Relaxed structures: Ta2RuCo3

One point defect at a time was put into Ta2RuCo3: Co vacancy; Ru vacancy; Ta vacancy. The perfect cell has 36 atoms. Its lattice was held, and the atoms relaxed.

Ta2RuCo3 (P63/mmc), spin-polarized, relaxed in PBEsol:
{"group": "P6_3/mmc", "cell": {"a": 4.748, "c": 7.943}, "sites": [["Co", "6h", 0.1713, 0.3427, 0.25], ["Ru", "2a", 0, 0, 0], ["Ta", "4f", "1/3", "2/3", 0.5725]]}

Ta2RuCo3 (P63/mmc), spin-polarized, relaxed in r2SCAN (doubtful):
{"group": "P6_3/mmc", "cell": {"a": 4.749, "c": 8.221}, "sites": [["Co", "6h", 0.1718, 0.3437, 0.75], ["Ru", "2a", 0, 0, 0], ["Ta", "4f", "1/3", "2/3", 0.0706]]}

A neutral Co vacancy in Ta2RuCo3 (P63/mmc), 36-atom cell, spin-polarized, relaxed in PBEsol:
{"group": "Amm2", "cell": {"a": 7.943, "b": 14.243, "c": 8.223}, "sites": [["Co", "2a", 0, 0, 0.8264], ["Co", "4d", 0, 0.0812, 0.0758], ["Co", "4d", 0, 0.0858, 0.5788], ["Co", "4d", 0, 0.167, 0.3357], ["Co", "4d", 0, 0.2482, 0.5799], ["Co", "4e", 0.5, 0.0786, 0.2695], ["Co", "4e", 0.5, 0.0847, 0.7488], ["Co", "4e", 0.5, 0.1622, 0.9976], ["Co", "4e", 0.5, 0.2473, 0.7542], ["Ru", "4c", 0.2583, 0, 0.6549], ["Ru", "8f", 0.2513, 0.1649, 0.169], ["Ta", "4c", 0.1756, 0, 0.333], ["Ta", "4c", 0.319, 0, 0.9992], ["Ta", "8f", 0.177, 0.1665, 0.8343], ["Ta", "8f", 0.3188, 0.1688, 0.5027]]}

A neutral Co vacancy in Ta2RuCo3 (P63/mmc), 36-atom cell, spin-polarized, relaxed in r2SCAN (doubtful):
{"group": "Amm2", "cell": {"a": 8.221, "b": 14.248, "c": 8.226}, "sites": [["Co", "2b", 0.5, 0, 0.493], ["Co", "4d", 0, 0.0786, 0.9435], ["Co", "4d", 0, 0.0859, 0.4142], ["Co", "4d", 0, 0.1637, 0.6644], ["Co", "4d", 0, 0.2477, 0.4214], ["Co", "4e", 0.5, 0.0805, 0.7406], ["Co", "4e", 0.5, 0.087, 0.2454], ["Co", "4e", 0.5, 0.1666, 0.0068], ["Co", "4e", 0.5, 0.2496, 0.2513], ["Ru", "4c", 0.2364, 0, 0.3137], ["Ru", "8f", 0.2481, 0.1636, 0.8353], ["Ta", "4c", 0.1784, 0, 0.666], ["Ta", "4c", 0.3219, 0, 0.9976], ["Ta", "8f", 0.1829, 0.1705, 0.1689], ["Ta", "8f", 0.3207, 0.1659, 0.4996]]}

A neutral Ru vacancy in Ta2RuCo3 (P63/mmc), 36-atom cell, spin-polarized, relaxed in PBEsol:
{"group": "P-31m", "cell": {"a": 8.223, "c": 7.943}, "sites": [["Co", "6k", 0, 0.166, 0.765], ["Co", "12l", 0.1627, 0.493, 0.75], ["Ru", "1b", 0, 0, 0.5], ["Ru", "2c", "1/3", "2/3", 0], ["Ru", "2d", "1/3", "2/3", 0.5], ["Ta", "6k", 0, 0.3317, 0.0718], ["Ta", "6k", 0, 0.3334, 0.4331]]}

A neutral Ru vacancy in Ta2RuCo3 (P63/mmc), 36-atom cell, spin-polarized, relaxed in r2SCAN (doubtful):
{"group": "P-31m", "cell": {"a": 8.226, "c": 8.221}, "sites": [["Co", "6k", 0, 0.1667, 0.7663], ["Co", "12l", 0.1619, 0.4924, 0.7497], ["Ru", "1b", 0, 0, 0.5], ["Ru", "2c", "1/3", "2/3", 0], ["Ru", "2d", "1/3", "2/3", 0.5], ["Ta", "6k", 0, 0.3327, 0.4285], ["Ta", "6k", 0, 0.3358, 0.0699]]}

A neutral Ta vacancy in Ta2RuCo3 (P63/mmc), 36-atom cell, spin-polarized, relaxed in PBEsol:
{"group": "P31m", "cell": {"a": 8.223, "c": 7.943}, "sites": [["Co", "3c", 0, 0.4963, 0.2536], ["Co", "3c", 0, 0.8381, 0.7506], ["Co", "6d", 0.1642, 0.3397, 0.2501], ["Co", "6d", 0.1711, 0.6648, 0.7501], ["Ru", "3c", 0, 0.6606, 0.0016], ["Ru", "3c", 0, 0.6682, 0.501], ["Ta", "1a", 0, 0, 0.3834], ["Ta", "2b", "1/3", "2/3", 0.0645], ["Ta", "2b", "1/3", "2/3", 0.4275], ["Ta", "3c", 0, 0.3128, 0.937], ["Ta", "3c", 0, 0.3297, 0.5759]]}

A neutral Ta vacancy in Ta2RuCo3 (P63/mmc), 36-atom cell, spin-polarized, relaxed in r2SCAN (doubtful):
{"group": "P31m", "cell": {"a": 8.226, "c": 8.221}, "sites": [["Co", "3c", 0, 0.1622, 0.2468], ["Co", "3c", 0, 0.5068, 0.7442], ["Co", "6d", 0.1625, 0.8293, 0.7548], ["Co", "6d", 0.1709, 0.5066, 0.2505], ["Ru", "3c", 0, 0.3278, 0.4993], ["Ru", "3c", 0, 0.3425, 0.9981], ["Ta", "1a", 0, 0, 0.6036], ["Ta", "2b", "1/3", "2/3", 0.566], ["Ta", "2b", "1/3", "2/3", 0.9346], ["Ta", "3c", 0, 0.6721, 0.4284], ["Ta", "3c", 0, 0.6861, 0.0617]]}
